Relaxed point defects in TiLaNaO4 (Cmc21)

Each is one defect in a periodic cell, named by the atoms that it adds and removes. Nearby atoms may have rearranged, and its site needn't be the most stable one. Unless it was free, the lattice is the bulk crystal's, which may come from another functional.

One O vacancy (La12Na12O47Ti12, charge +2), loosely relaxed in r2SCAN:
83
Lattice="0 0 -10.9419 8.2034 6.1025 -5.4709 8.2034 -6.1025 -5.4709" pbc="T T T"
La 13.69 -1.269 -19.188
O 13.499 1.002 -18.997
O 12.285 -2.808 -17.792
O 10.951 1.176 -16.563
La 13.462 1.304 -16.503
Na 10.84 -1.252 -16.368
Ti 10.909 3.062 -16.443
Na 8.203 4.859 -16.356
O 8.202 -0.955 -16.309
O 13.823 -0.96 -16.238
O 6.839 -3.213 -15.051
O 9.564 -3.216 -15.049
O 12.29 -3 -15.045
O 6.845 2.993 -15.026
O 9.552 2.997 -15.032
O 12.306 2.992 -15.037
La 8.2 -1.28 -13.859
Na 8.204 -4.824 -13.789
La 13.745 -1.255 -13.786
Ti 5.478 -2.962 -13.684
Ti 10.929 -2.956 -13.685
O 5.681 -1.135 -13.74
O 10.7 -1.136 -13.732
Ti 8.203 3.167 -13.684
O 8.191 5.028 -13.68
Na 5.481 1.225 -13.633
Na 10.927 1.221 -13.633
O 8.203 1.004 -13.474
O 13.547 0.988 -13.43
O 6.882 -3.22 -12.279
O 9.521 -3.229 -12.276
O 4.1 -2.838 -12.302
O 12.309 -2.832 -12.308
O 6.841 3.111 -12.286
O 9.571 3.122 -12.294
O 5.345 1.154 -11.082
O 11.044 1.156 -11.084
La 8.209 1.325 -11.06
La 2.806 1.284 -10.981
La 13.599 1.287 -10.987
Ti 5.445 2.996 -10.971
Ti 10.966 3.002 -10.974
Ti 8.204 -2.893 -10.915
Na 5.342 -1.18 -10.919
Na 11.064 -1.179 -10.913
Na 8.201 4.707 -10.92
O 8.207 -1.074 -10.768
O 2.741 -0.988 -10.688
O 13.666 -0.987 -10.687
O 6.874 -3.473 -9.637
O 9.527 -3.469 -9.634
O 6.835 2.86 -9.577
O 9.565 2.874 -9.583
O 5.718 -1.178 -8.468
O 10.681 -1.177 -8.463
O 8.189 4.99 -8.482
Ti 5.503 -2.998 -8.26
Ti 10.909 -2.996 -8.257
La 2.728 -1.272 -8.256
Ti 8.205 3.123 -8.252
Na 5.494 1.207 -8.214
Na 10.913 1.208 -8.217
Na 8.205 -4.87 -8.101
O 2.908 0.998 -8.055
La 8.206 -1.234 -8.029
O 8.203 1.05 -7.9
O 6.846 -3.03 -6.839
O 9.563 -3.029 -6.834
O 4.128 -2.808 -6.843
O 6.85 3.253 -6.827
O 9.561 3.256 -6.835
O 8.201 -5.089 -5.604
O 5.454 1.176 -5.623
La 2.945 1.312 -5.561
Ti 8.203 -3.296 -5.494
La 8.198 1.351 -5.495
Ti 5.495 3.063 -5.502
Na 5.566 -1.247 -5.422
O 2.589 -0.957 -5.293
O 4.108 -3.012 -4.098
O 4.096 2.996 -4.098
La 2.68 -1.256 -2.838
O 2.848 0.988 -2.487

One Na vacancy (La12Na11O48Ti12, charge -1), loosely relaxed in r2SCAN:
83
Lattice="0 0 -10.9419 8.2034 6.1025 -5.4709 8.2034 -6.1025 -5.4709" pbc="T T T"
La 13.776 -1.237 -19.21
O 13.532 1.018 -18.881
O 12.313 -2.86 -17.78
O 10.958 1.11 -16.632
La 13.683 1.293 -16.475
Na 10.929 -1.235 -16.364
Ti 10.936 2.943 -16.443
Na 8.202 4.913 -16.36
O 8.204 -0.98 -16.161
O 13.702 -0.981 -16.17
O 6.801 -3.173 -15.084
O 9.601 -3.184 -15.081
O 6.827 2.821 -15.028
O 9.573 2.828 -15.033
O 12.288 2.907 -15.033
O 5.444 -1.13 -13.859
O 10.922 -1.13 -13.858
O 8.189 4.896 -13.891
La 8.213 -1.333 -13.753
Ti 5.485 -2.989 -13.709
Ti 10.925 -2.988 -13.71
La 13.662 -1.292 -13.748
Ti 8.205 3.08 -13.716
Na 5.454 1.218 -13.644
Na 10.958 1.215 -13.648
O 8.198 0.938 -13.386
O 13.654 0.983 -13.441
O 4.095 -2.862 -12.28
O 6.818 -2.915 -12.287
O 9.595 -2.923 -12.278
O 12.319 -2.855 -12.29
O 6.847 3.162 -12.286
O 9.567 3.164 -12.297
O 5.415 1.108 -11.151
O 10.981 1.108 -11.151
O 8.197 -5.002 -10.973
Ti 8.204 -3.189 -10.985
La 2.718 1.281 -11.047
La 8.205 1.269 -10.993
La 13.687 1.282 -11.045
Ti 5.465 2.942 -10.978
Ti 10.942 2.941 -10.978
Na 5.471 -1.232 -10.931
Na 10.937 -1.231 -10.929
Na 8.204 4.873 -10.927
O 2.669 -0.974 -10.653
O 8.207 -0.985 -10.715
O 13.741 -0.973 -10.652
O 6.826 -3.155 -9.565
O 9.576 -3.164 -9.562
O 4.112 2.924 -9.57
O 6.825 2.881 -9.561
O 9.577 2.895 -9.566
O 12.288 2.915 -9.566
O 5.44 -1.078 -8.433
O 10.934 -1.079 -8.432
O 8.179 4.978 -8.422
Na 8.206 -4.879 -8.257
La 8.214 -1.285 -8.312
La 2.653 -1.243 -8.27
Ti 5.455 -2.891 -8.245
Ti 10.954 -2.893 -8.243
Na 5.401 1.229 -8.177
Na 11.001 1.227 -8.177
Ti 8.204 3.154 -8.238
O 8.204 0.984 -7.961
O 2.874 1.017 -7.941
O 4.101 -2.868 -6.83
O 6.83 -2.856 -6.849
O 9.582 -2.863 -6.841
O 6.849 3.197 -6.819
O 9.566 3.209 -6.83
O 8.196 -4.968 -5.776
O 5.435 1.11 -5.688
La 8.204 1.269 -5.556
Ti 8.204 -3.165 -5.505
La 2.726 1.292 -5.534
Ti 5.47 2.942 -5.502
Na 5.482 -1.237 -5.422
O 2.707 -0.98 -5.231
O 4.112 2.917 -4.096
La 2.764 -1.286 -2.809
O 2.749 0.984 -2.5

One La vacancy (La11Na12O48Ti12, charge -3), loosely relaxed in r2SCAN:
83
Lattice="0 0 -10.9419 8.2034 6.1025 -5.4709 8.2034 -6.1025 -5.4709" pbc="T T T"
La 13.688 -1.282 -19.193
O 13.763 0.983 -18.891
O 12.317 -2.992 -17.783
O 12.272 3.07 -17.799
O 10.765 1.093 -16.501
La 13.843 1.312 -16.489
Na 11.043 -1.22 -16.39
Ti 10.943 2.927 -16.44
Ti 8.206 -2.933 -16.302
La 8.201 1.212 -16.263
Na 8.195 4.835 -16.348
O 13.679 -0.987 -16.197
O 6.787 -3.112 -15.069
O 9.614 -3.111 -15.064
O 12.331 2.843 -15.057
O 6.799 3.021 -15.027
O 9.589 3.079 -15.036
O 5.101 -1.109 -13.92
O 11.297 -1.106 -13.921
La 13.757 -1.306 -13.78
O 8.114 5.08 -13.846
Na 8.204 -4.793 -13.668
Ti 5.496 -2.846 -13.702
Ti 10.913 -2.844 -13.703
Na 5.522 1.15 -13.726
Na 10.877 1.15 -13.731
Ti 8.208 3.212 -13.684
O 8.218 1.205 -13.586
O 13.804 0.985 -13.468
O 6.854 3.238 -12.264
O 9.568 3.283 -12.289
O 6.745 -2.814 -12.248
O 9.667 -2.807 -12.244
O 5.612 1.036 -11.258
O 10.774 1.047 -11.27
La 8.206 1.178 -11.265
O 8.2 -4.865 -11.141
Ti 8.206 -2.875 -11.06
La 2.575 1.288 -11.017
La 13.835 1.287 -11.013
Ti 5.464 2.833 -10.971
Ti 10.943 2.843 -10.972
Na 5.362 -1.222 -10.878
Na 11.052 -1.214 -10.878
Na 8.199 4.858 -10.92
O 2.83 -0.978 -10.723
O 13.585 -0.979 -10.721
O 8.202 -0.99 -10.544
O 6.851 -3.105 -9.552
O 4.097 2.756 -9.601
O 9.574 2.807 -9.566
O 12.296 2.756 -9.595
O 9.548 -3.118 -9.548
O 6.815 2.804 -9.548
O 8.199 4.914 -8.454
La 2.777 -1.283 -8.254
O 5.35 -1.116 -8.335
O 11.003 -1.11 -8.338
Ti 5.503 -2.987 -8.233
Ti 10.917 -2.976 -8.235
Ti 8.204 3.007 -8.225
Na 8.21 -4.822 -8.144
La 8.222 -1.258 -8.142
Na 5.426 1.233 -8.11
Na 10.999 1.235 -8.103
O 2.612 0.972 -7.951
O 8.197 1.018 -7.827
O 4.137 3.062 -6.87
O 4.102 -3.007 -6.828
O 6.829 -2.936 -6.837
O 9.585 -2.946 -6.83
O 6.849 3.22 -6.799
O 9.566 3.218 -6.812
O 8.201 -4.94 -5.579
O 8.207 -1.033 -5.592
O 5.623 1.082 -5.583
Na 5.366 -1.228 -5.453
La 2.558 1.31 -5.548
Ti 5.464 2.916 -5.498
O 2.738 -0.989 -5.252
O 4.064 2.853 -4.126
La 2.656 -1.306 -2.836
O 2.612 0.983 -2.524

One Ti vacancy (La12Na12O48Ti11, charge -4), loosely relaxed in r2SCAN:
83
Lattice="0 0 -10.9419 8.2034 6.1025 -5.4709 8.2034 -6.1025 -5.4709" pbc="T T T"
La 13.659 -1.258 -19.121
O 13.743 1.026 -18.726
O 10.837 1.197 -16.596
Na 11.009 -1.17 -16.493
La 13.778 1.348 -16.389
Ti 10.956 3.05 -16.426
O 8.19 -0.738 -16.342
Na 8.203 4.686 -16.27
O 13.609 -0.964 -16.231
O 12.28 2.899 -15.048
O 6.833 3.004 -14.981
O 9.552 3.006 -14.999
O 6.845 -3.294 -14.901
O 9.535 -3.337 -14.86
La 8.218 -1.42 -14.166
O 5.337 -1.152 -14.063
O 11.021 -1.163 -14.075
La 13.663 -1.295 -13.87
Ti 5.475 -2.99 -13.737
Ti 10.936 -3 -13.735
Na 5.52 1.19 -13.736
Na 10.886 1.188 -13.728
O 8.203 5.039 -13.714
O 13.777 0.97 -13.618
Ti 8.204 3.173 -13.636
Na 8.191 -4.806 -13.486
O 8.203 0.948 -13.521
O 4.185 3.007 -12.362
O 4.096 -2.846 -12.28
O 12.34 -2.84 -12.315
O 6.834 -2.706 -12.275
O 12.257 3.019 -12.323
O 9.57 3.168 -12.267
O 9.608 -2.717 -12.236
O 6.862 3.172 -12.243
O 5.684 0.953 -11.233
O 10.732 0.959 -11.224
La 8.206 1.196 -11.054
La 2.123 1.312 -11.068
La 14.267 1.312 -11.076
O 8.203 -4.832 -11.041
Ti 8.204 -2.838 -10.96
Ti 5.42 2.707 -10.987
Ti 10.99 2.717 -10.979
Na 8.212 4.873 -11.008
Na 5.341 -1.235 -10.812
Na 11.078 -1.235 -10.806
O 2.735 -0.972 -10.59
O 13.668 -0.968 -10.59
O 8.204 -0.966 -10.449
O 6.798 -3.039 -9.555
O 4.093 2.707 -9.592
O 12.285 2.705 -9.558
O 6.781 2.813 -9.553
O 9.601 2.829 -9.572
O 9.571 -3.044 -9.515
O 8.179 4.951 -8.651
Na 8.195 -4.913 -8.36
O 5.256 -1.073 -8.277
O 11.159 -1.071 -8.282
Ti 8.202 3.15 -8.285
Ti 5.475 -2.941 -8.199
Ti 10.932 -2.942 -8.193
La 2.758 -1.262 -8.173
Na 5.467 1.236 -8.082
Na 10.928 1.237 -8.082
La 8.21 -1.329 -7.904
O 8.209 1.035 -7.912
O 2.689 1.015 -7.771
O 6.736 -2.869 -6.866
O 9.567 3.326 -6.859
O 9.706 -2.841 -6.828
O 6.857 3.323 -6.84
O 8.195 -5.424 -5.936
O 5.574 1.199 -5.654
Na 5.433 -1.169 -5.545
La 8.2 1.456 -5.536
Ti 5.448 3.046 -5.486
La 2.608 1.343 -5.44
O 2.782 -0.969 -5.284
O 4.092 2.902 -4.139
La 2.761 -1.295 -2.921
O 2.615 0.973 -2.667

One interstitial O atom (La12Na12O49Ti12, charge -2), loosely relaxed in r2SCAN:
85
Lattice="0 0 -10.9419 8.2034 6.1025 -5.4709 8.2034 -6.1025 -5.4709" pbc="T T T"
La 13.775 -1.323 -19.185
O 13.65 1.002 -19.073
O 12.301 -2.932 -17.835
O 14.045 -1.191 -16.764
O 10.684 1.227 -16.804
La 13.602 1.163 -16.517
Ti 10.922 3.018 -16.462
Na 8.214 4.896 -16.332
Na 10.91 -1.145 -16.243
O 8.313 -0.968 -16.109
O 12.29 -2.95 -15.076
O 12.464 0.029 -15.071
O 6.848 2.845 -15.053
O 9.566 2.981 -15.067
O 9.582 -3.221 -15.017
O 6.84 -3.074 -15.013
O 12.269 2.886 -14.999
O 5.37 -1.06 -13.831
Na 10.935 1.142 -13.766
O 8.063 4.932 -13.783
Ti 10.945 -3.009 -13.685
Ti 5.49 -2.894 -13.671
La 8.283 -1.293 -13.675
La 13.608 -1.126 -13.685
Ti 8.237 3.058 -13.698
Na 8.183 -4.889 -13.647
Na 5.429 1.256 -13.59
O 10.651 -1.201 -13.52
O 8.401 0.976 -13.512
O 13.932 1.181 -13.134
O 6.877 2.796 -12.358
O 9.562 -3.182 -12.261
O 4.13 -2.906 -12.266
O 6.838 -2.879 -12.307
O 12.328 -2.919 -12.315
O 9.599 3.223 -12.309
O 8.006 -5.06 -11.098
Ti 8.185 -3.267 -10.958
Na 10.877 -1.237 -10.976
O 5.241 1.106 -11.036
O 10.877 1.131 -11.038
La 2.834 1.313 -11.002
La 8.29 1.289 -10.985
Ti 5.513 3.02 -10.971
Ti 10.964 2.979 -10.964
Na 8.218 4.876 -11.001
Na 5.469 -1.237 -10.852
O 8.246 -0.994 -10.771
O 13.727 -1.028 -10.78
La 13.734 1.302 -10.839
O 2.741 -0.976 -10.693
O 9.541 -3.284 -9.564
O 6.828 -3.146 -9.552
O 6.819 2.858 -9.587
O 9.555 3.01 -9.568
O 12.278 2.966 -9.529
O 7.998 5.043 -8.455
O 5.369 -1.12 -8.361
O 10.798 -1.12 -8.448
La 2.855 -1.296 -8.279
La 8.232 -1.289 -8.325
Na 10.901 1.215 -8.267
Ti 5.497 -3.03 -8.198
Ti 10.946 -2.937 -8.239
Na 5.481 1.228 -8.218
Ti 8.175 3.244 -8.249
Na 8.191 -4.865 -8.104
O 2.844 0.998 -8.041
O 8.243 0.983 -8.042
O 9.551 3.406 -6.873
O 4.131 -2.916 -6.766
O 9.589 -2.945 -6.815
O 6.893 -2.698 -6.798
O 6.877 3.096 -6.822
O 5.372 1.102 -5.654
O 8.089 -4.94 -5.594
La 8.26 1.278 -5.585
Ti 8.223 -3.085 -5.495
Na 5.5 -1.212 -5.466
La 2.84 1.295 -5.524
Ti 5.504 2.964 -5.511
O 2.737 -0.971 -5.264
O 4.105 2.956 -4.111
La 2.792 -1.265 -2.821
O 2.728 0.987 -2.533

One interstitial O atom (La12Na12O49Ti12, charge -1, atomic moments summing to 0.9 μB), loosely relaxed in r2SCAN:
85
Lattice="0 0 -10.9419 8.2034 6.1025 -5.4709 8.2034 -6.1025 -5.4709" pbc="T T T"
La 13.751 -1.31 -19.16
O 13.684 1.006 -19.032
O 12.302 -2.915 -17.791
O 10.634 1.21 -16.756
O 14.036 -1.12 -16.567
La 13.735 1.274 -16.57
Ti 10.926 2.984 -16.456
Na 10.83 -1.192 -16.402
Na 8.203 4.879 -16.333
O 8.25 -0.979 -16.148
O 12.516 -0.178 -15.366
O 12.299 -3.034 -15.054
O 9.567 -3.204 -15.019
O 6.828 -3.078 -15.029
O 6.825 2.85 -15.024
O 12.277 2.816 -15.02
O 9.561 2.992 -15.047
O 5.348 -1.052 -13.849
Na 11.022 1.147 -13.767
O 8.047 4.957 -13.798
Na 8.214 -4.88 -13.659
Ti 10.958 -2.964 -13.691
Ti 5.486 -2.872 -13.695
La 8.291 -1.276 -13.706
La 13.701 -1.2 -13.717
Ti 8.235 3.103 -13.69
O 10.701 -1.146 -13.623
Na 5.472 1.251 -13.618
O 8.318 0.994 -13.473
O 13.794 1.097 -13.212
O 9.588 -3.069 -12.263
O 4.128 -2.929 -12.275
O 12.33 -2.882 -12.313
O 6.849 -2.832 -12.317
O 6.862 2.934 -12.308
O 9.593 3.236 -12.306
O 8.084 -4.997 -11.134
O 5.276 1.076 -11.073
O 10.867 1.139 -11.05
Ti 8.228 -3.177 -10.961
Na 10.941 -1.222 -10.951
La 2.765 1.3 -10.99
La 8.317 1.287 -10.994
Ti 5.497 2.91 -10.955
Ti 10.969 2.992 -10.964
Na 5.465 -1.235 -10.861
La 13.719 1.287 -10.872
Na 8.243 4.896 -10.949
O 2.756 -0.982 -10.687
O 8.252 -0.998 -10.725
O 13.7 -1.022 -10.72
O 9.549 -3.251 -9.551
O 6.832 -3.157 -9.56
O 6.808 2.806 -9.551
O 9.553 3.005 -9.567
O 12.283 2.948 -9.535
O 5.346 -1.14 -8.387
O 10.826 -1.121 -8.401
O 7.999 5.014 -8.45
La 2.843 -1.293 -8.279
La 8.247 -1.279 -8.29
Ti 5.494 -3.027 -8.213
Ti 10.952 -2.952 -8.224
Na 5.47 1.221 -8.166
Na 10.921 1.227 -8.234
Ti 8.195 3.191 -8.237
Na 8.204 -4.867 -8.126
O 2.796 1.002 -8.017
O 8.247 0.998 -8.005
O 9.557 3.387 -6.866
O 4.123 -2.918 -6.78
O 9.576 -2.933 -6.806
O 6.869 -2.782 -6.826
O 6.871 3.128 -6.798
O 5.364 1.113 -5.663
O 8.106 -4.959 -5.6
La 8.231 1.289 -5.557
Ti 8.207 -3.101 -5.493
Na 5.494 -1.212 -5.465
La 2.807 1.295 -5.542
Ti 5.493 2.968 -5.491
O 2.734 -0.972 -5.246
O 4.095 2.937 -4.091
La 2.778 -1.259 -2.805
O 2.696 0.999 -2.491

One interstitial Na atom (La12Na13O48Ti12, charge +1), loosely relaxed in r2SCAN:
85
Lattice="0 0 -10.9419 8.2034 6.1025 -5.4709 8.2034 -6.1025 -5.4709" pbc="T T T"
La 13.815 -1.278 -19.164
O 13.688 1.04 -19.016
O 12.432 -2.893 -17.903
O 11.137 1.095 -16.752
Na 11.161 -1.269 -16.733
La 13.626 1.316 -16.526
Ti 10.906 2.93 -16.481
Ti 8.233 -3 -16.42
Na 8.26 4.892 -16.361
O 13.726 -0.958 -16.298
O 8.288 -0.903 -16.117
O 12.211 -3.044 -15.15
O 9.453 2.711 -15.199
O 6.751 -3.031 -15.095
Na 10.014 0.471 -14.961
O 6.736 2.849 -14.969
O 9.486 -3.065 -14.913
O 12.195 2.818 -14.922
O 8.198 4.89 -13.885
La 13.703 -1.236 -13.804
O 5.501 -1.067 -13.765
O 11.097 -0.974 -13.784
Na 8.251 -4.891 -13.72
Ti 5.431 -2.947 -13.686
Ti 10.931 -2.806 -13.722
Ti 8.23 3.017 -13.734
La 8.028 -1.299 -13.621
Na 5.383 1.259 -13.605
O 8.284 0.967 -13.38
O 13.739 1.011 -13.337
Na 11.362 1.293 -13.172
O 12.36 -2.904 -12.393
O 9.72 3.151 -12.423
O 6.861 -2.999 -12.326
O 4.165 -2.809 -12.209
O 9.649 -2.811 -12.235
O 6.944 3.099 -12.234
O 8.346 -5.009 -11.231
Ti 8.234 -3.214 -10.972
O 5.344 1.118 -11.037
Ti 5.481 2.933 -10.98
Na 8.222 4.888 -10.973
Na 5.52 -1.202 -10.919
Na 10.975 -1.196 -10.858
O 10.878 1.159 -10.943
La 2.689 1.296 -10.908
La 8.278 1.301 -10.944
La 13.787 1.313 -10.914
Ti 10.965 3.034 -10.941
O 2.61 -1.045 -10.696
O 8.152 -1.004 -10.735
O 13.66 -1.013 -10.658
O 9.482 3.098 -9.676
O 6.794 -3.232 -9.618
O 9.501 -3.261 -9.494
O 6.759 2.963 -9.517
O 12.22 2.976 -9.449
La 8.299 -1.298 -8.351
O 10.825 -1.155 -8.365
O 5.353 -1.135 -8.433
O 8.206 5.074 -8.368
La 2.764 -1.297 -8.306
Na 5.381 1.229 -8.286
Na 10.921 1.206 -8.271
Ti 8.203 3.255 -8.274
Ti 10.961 -3.014 -8.245
Ti 5.496 -2.945 -8.232
Na 8.168 -4.832 -8.085
O 2.739 1.021 -8.093
O 8.175 1.015 -8.132
O 9.626 3.139 -6.951
O 6.948 -2.808 -6.895
O 6.879 3.306 -6.797
O 4.228 -2.957 -6.703
O 9.675 -2.925 -6.717
O 5.499 1.161 -5.752
La 7.898 1.305 -5.761
La 2.764 1.29 -5.661
O 8.157 -4.894 -5.519
Ti 5.426 3.079 -5.508
Na 5.418 -1.209 -5.423
O 2.823 -0.972 -5.269
O 4.008 2.915 -4.205
La 2.757 -1.223 -2.783
O 2.777 1.024 -2.415

One interstitial La atom (La13Na12O48Ti12, charge +3), loosely relaxed in r2SCAN:
85
Lattice="0 0 -10.9419 8.2034 6.1025 -5.4709 8.2034 -6.1025 -5.4709" pbc="T T T"
La 13.565 -1.317 -19.146
O 13.627 0.987 -18.915
O 12.255 -2.993 -17.691
O 10.886 1.007 -16.598
O 8.239 -5.025 -16.423
Ti 8.197 -3.045 -16.363
Na 10.978 -1.271 -16.352
La 13.718 1.244 -16.426
Ti 10.959 2.788 -16.385
La 8.223 4.849 -16.338
O 13.662 -1.02 -16.21
O 8.154 -1.067 -16.121
O 6.929 2.878 -15.085
O 9.621 -3.128 -15.034
O 9.568 2.82 -15.011
O 12.299 2.879 -14.986
O 6.893 -3.214 -14.92
O 8.301 4.926 -13.891
Na 8.24 -4.894 -13.661
Ti 10.948 -2.907 -13.678
La 13.685 -1.292 -13.718
O 5.482 -1.153 -13.703
O 10.883 -1.095 -13.745
Ti 5.528 -3.047 -13.629
La 8.194 -1.304 -13.598
Ti 8.196 2.965 -13.629
Na 5.493 1.191 -13.53
Na 10.999 1.212 -13.515
O 8.171 0.998 -13.342
O 13.633 0.974 -13.341
O 6.768 3.19 -12.362
O 9.576 -3.052 -12.299
O 4.127 -2.998 -12.211
O 6.84 -2.936 -12.204
O 12.326 -2.858 -12.241
O 9.523 3.159 -12.217
Na 8.036 4.797 -11.259
O 8.043 -5.101 -11.174
O 5.594 1.113 -10.986
O 10.982 1.173 -10.976
Ti 8.242 -3.279 -10.942
Na 5.575 -1.256 -10.895
Na 10.858 -1.239 -10.902
La 8.239 1.248 -10.872
La 2.728 1.314 -10.901
La 13.573 1.312 -10.922
Ti 5.47 2.945 -10.931
Ti 10.936 3.044 -10.901
O 8.313 -1.07 -10.694
O 2.573 -1 -10.698
O 13.858 -1.013 -10.662
O 9.633 -3.465 -9.598
O 6.924 3.037 -9.588
O 6.919 -3.279 -9.453
O 4.159 2.956 -9.494
O 9.622 3.006 -9.457
O 12.355 2.99 -9.527
O 10.896 -1.249 -8.404
O 5.59 -1.15 -8.405
La 2.685 -1.335 -8.281
La 8.235 -1.346 -8.302
Na 5.512 1.165 -8.261
Ti 10.929 -3.108 -8.215
Ti 5.465 -2.941 -8.186
Na 10.942 1.156 -8.209
Ti 8.235 3.138 -8.23
O 8.22 0.995 -8.063
O 8.098 5.043 -8.05
O 2.823 0.965 -8.046
Na 7.805 -4.748 -7.727
O 9.494 -2.997 -6.843
O 4.064 -2.833 -6.795
O 6.863 3.106 -6.8
O 9.56 3.146 -6.755
O 6.769 -2.963 -6.698
O 5.464 1.079 -5.664
La 2.98 1.255 -5.687
La 8.195 1.174 -5.592
Ti 5.49 2.927 -5.46
Na 5.509 -1.263 -5.336
O 2.663 -0.953 -5.126
O 4.19 2.856 -4.02
Na 0.935 0.317 -3.913
La 2.973 -1.347 -2.634
O 2.756 0.931 -2.396

One interstitial Ti atom (La12Na12O48Ti13, charge +4), loosely relaxed in r2SCAN:
85
Lattice="0 0 -10.9419 8.2034 6.1025 -5.4709 8.2034 -6.1025 -5.4709" pbc="T T T"
La 13.552 -1.26 -19.131
O 13.622 1.049 -18.932
O 12.25 -3.058 -17.717
O 10.84 1.139 -16.727
Na 10.941 -1.186 -16.538
La 13.768 1.277 -16.517
Ti 8.194 -2.934 -16.373
O 13.503 -1.009 -16.359
Ti 11.003 2.879 -16.371
O 8.479 -5.786 -16.338
O 8.206 -1.096 -16.281
Ti 8.841 4.751 -15.75
O 7.232 3.338 -15.295
O 9.582 -3.388 -15.102
O 12.432 2.858 -15.07
O 6.941 -3.28 -14.955
O 9.732 2.835 -14.873
La 13.247 -1.289 -13.98
O 10.833 -1.216 -13.94
O 5.678 -1.095 -13.92
O 8.643 5.021 -13.931
Na 8.235 -4.903 -13.651
Ti 10.872 -3.153 -13.694
Ti 5.497 -2.885 -13.643
La 8.224 -1.264 -13.609
Na 5.453 1.198 -13.637
Ti 8.253 2.956 -13.595
O 8.142 1.072 -13.483
Na 10.97 1.211 -13.544
O 13.66 0.91 -13.441
O 6.761 3.261 -12.474
O 9.487 -3.013 -12.382
O 4.042 -2.768 -12.299
Na 15.338 -0.338 -12.347
O 12.266 2.991 -12.278
O 6.787 -2.861 -12.197
O 12.212 -2.848 -12.217
O 9.472 3.146 -12.125
O 8.071 -5.014 -11.099
O 5.675 1.087 -11.093
Ti 8.242 -3.204 -10.95
La 2.702 1.258 -11.034
Ti 5.475 2.898 -11.001
Na 10.876 -1.245 -10.852
O 10.922 1.083 -10.947
Ti 10.917 2.92 -10.873
Na 8.23 4.897 -10.948
Na 5.588 -1.275 -10.79
La 8.218 1.26 -10.811
La 13.537 1.344 -10.799
O 8.259 -1.02 -10.701
O 13.597 -0.928 -10.643
O 2.543 -1.048 -10.417
O 9.696 -3.204 -9.66
O 6.92 3.114 -9.701
O 4.127 2.786 -9.565
O 12.338 3.018 -9.538
O 6.963 -3.202 -9.441
O 9.658 2.887 -9.37
Na 8.469 -4.801 -8.451
O 8.445 5.09 -8.512
La 8.166 -1.302 -8.271
Ti 8.134 3.315 -8.261
Ti 5.532 -3.157 -8.171
Ti 10.954 -3.005 -8.211
O 10.876 -1.169 -8.213
Na 10.95 1.18 -8.189
O 5.576 -1.257 -8.126
Na 5.527 1.223 -8.119
La 2.928 -1.304 -7.988
O 8.09 1.067 -8.008
O 2.886 1.022 -7.849
O 6.659 3.495 -7.044
O 9.489 -3.161 -6.862
O 6.844 -3.26 -6.685
O 9.317 3.448 -6.477
O 5.661 1.319 -5.564
La 8.143 1.347 -5.611
Ti 5.495 3.224 -5.54
Na 5.475 -1.183 -5.446
La 2.96 1.306 -5.429
O 2.834 -1.014 -5.342
O 4.25 2.986 -3.996
La 2.707 -1.289 -2.847
O 2.811 0.975 -2.61

O in place of one Na atom (La12Na11O49Ti12, charge +1), loosely relaxed in r2SCAN:
84
Lattice="0 0 -10.9419 8.2034 6.1025 -5.4709 8.2034 -6.1025 -5.4709" pbc="T T T"
La 13.705 -1.242 -19.151
O 13.396 1.053 -19.01
O 12.329 -2.929 -17.824
O 10.751 1.199 -16.576
La 13.713 1.313 -16.582
Na 10.904 -1.206 -16.424
Ti 10.937 3.031 -16.441
O 8.195 -0.951 -16.34
O 13.658 -0.966 -16.304
Na 8.209 4.841 -16.319
O 6.818 -3.163 -15.088
O 9.582 -3.182 -15.089
O 12.316 2.874 -15.083
O 6.882 3.116 -14.997
O 9.51 3.134 -15
La 8.215 -1.387 -13.924
O 5.436 -1.128 -13.887
O 10.902 -1.126 -13.917
La 13.627 -1.256 -13.833
Ti 5.469 -2.983 -13.735
Ti 10.944 -2.977 -13.733
Na 5.381 1.201 -13.679
Na 11.049 1.205 -13.671
O 8.187 0.97 -13.563
Ti 8.2 2.787 -13.65
O 13.58 0.968 -13.425
O 8.381 5.507 -13.246
O 7.914 -5.4 -12.816
O 4.073 -2.888 -12.317
O 6.829 -2.889 -12.308
O 9.59 -2.871 -12.3
O 12.337 -2.845 -12.323
O 9.525 3.138 -12.322
O 6.878 3.173 -12.321
O 8.233 -5.148 -11.354
O 5.54 1.109 -11.113
O 10.861 1.109 -11.075
Ti 8.216 -2.932 -10.974
La 2.783 1.263 -11.002
La 13.609 1.264 -10.996
Ti 5.484 2.943 -10.992
Ti 10.936 2.96 -10.994
Na 8.238 4.773 -10.96
Na 5.391 -1.226 -10.915
Na 11.012 -1.222 -10.893
La 8.227 1.264 -10.766
O 8.211 -1.077 -10.625
O 2.815 -0.972 -10.649
O 13.617 -0.97 -10.626
O 6.869 -3.351 -9.613
O 9.536 -3.372 -9.616
O 4.119 2.956 -9.618
O 6.841 2.956 -9.583
O 9.567 2.994 -9.578
O 12.291 2.972 -9.626
O 8.146 5.103 -8.513
O 5.578 -1.179 -8.392
O 10.796 -1.185 -8.382
Ti 5.472 -3.01 -8.271
Ti 10.935 -3.015 -8.256
Na 8.203 -4.858 -8.162
La 2.716 -1.243 -8.219
Na 5.474 1.226 -8.185
Na 10.937 1.212 -8.202
Ti 8.208 3.333 -8.235
La 8.202 -1.323 -8.094
O 8.204 0.996 -8.083
O 2.945 1.057 -8.003
O 6.833 -3.035 -6.851
O 4.071 -2.946 -6.886
O 9.562 -3.041 -6.848
O 6.858 3.304 -6.841
O 9.554 3.345 -6.848
O 8.191 -5.115 -5.686
La 8.208 1.335 -5.667
O 5.588 1.204 -5.624
La 2.749 1.312 -5.613
Ti 8.198 -3.342 -5.507
Na 5.506 -1.214 -5.474
Ti 5.477 3.049 -5.503
O 2.748 -0.983 -5.353
O 4.09 2.923 -4.128
La 2.824 -1.262 -2.871
O 2.827 0.971 -2.49
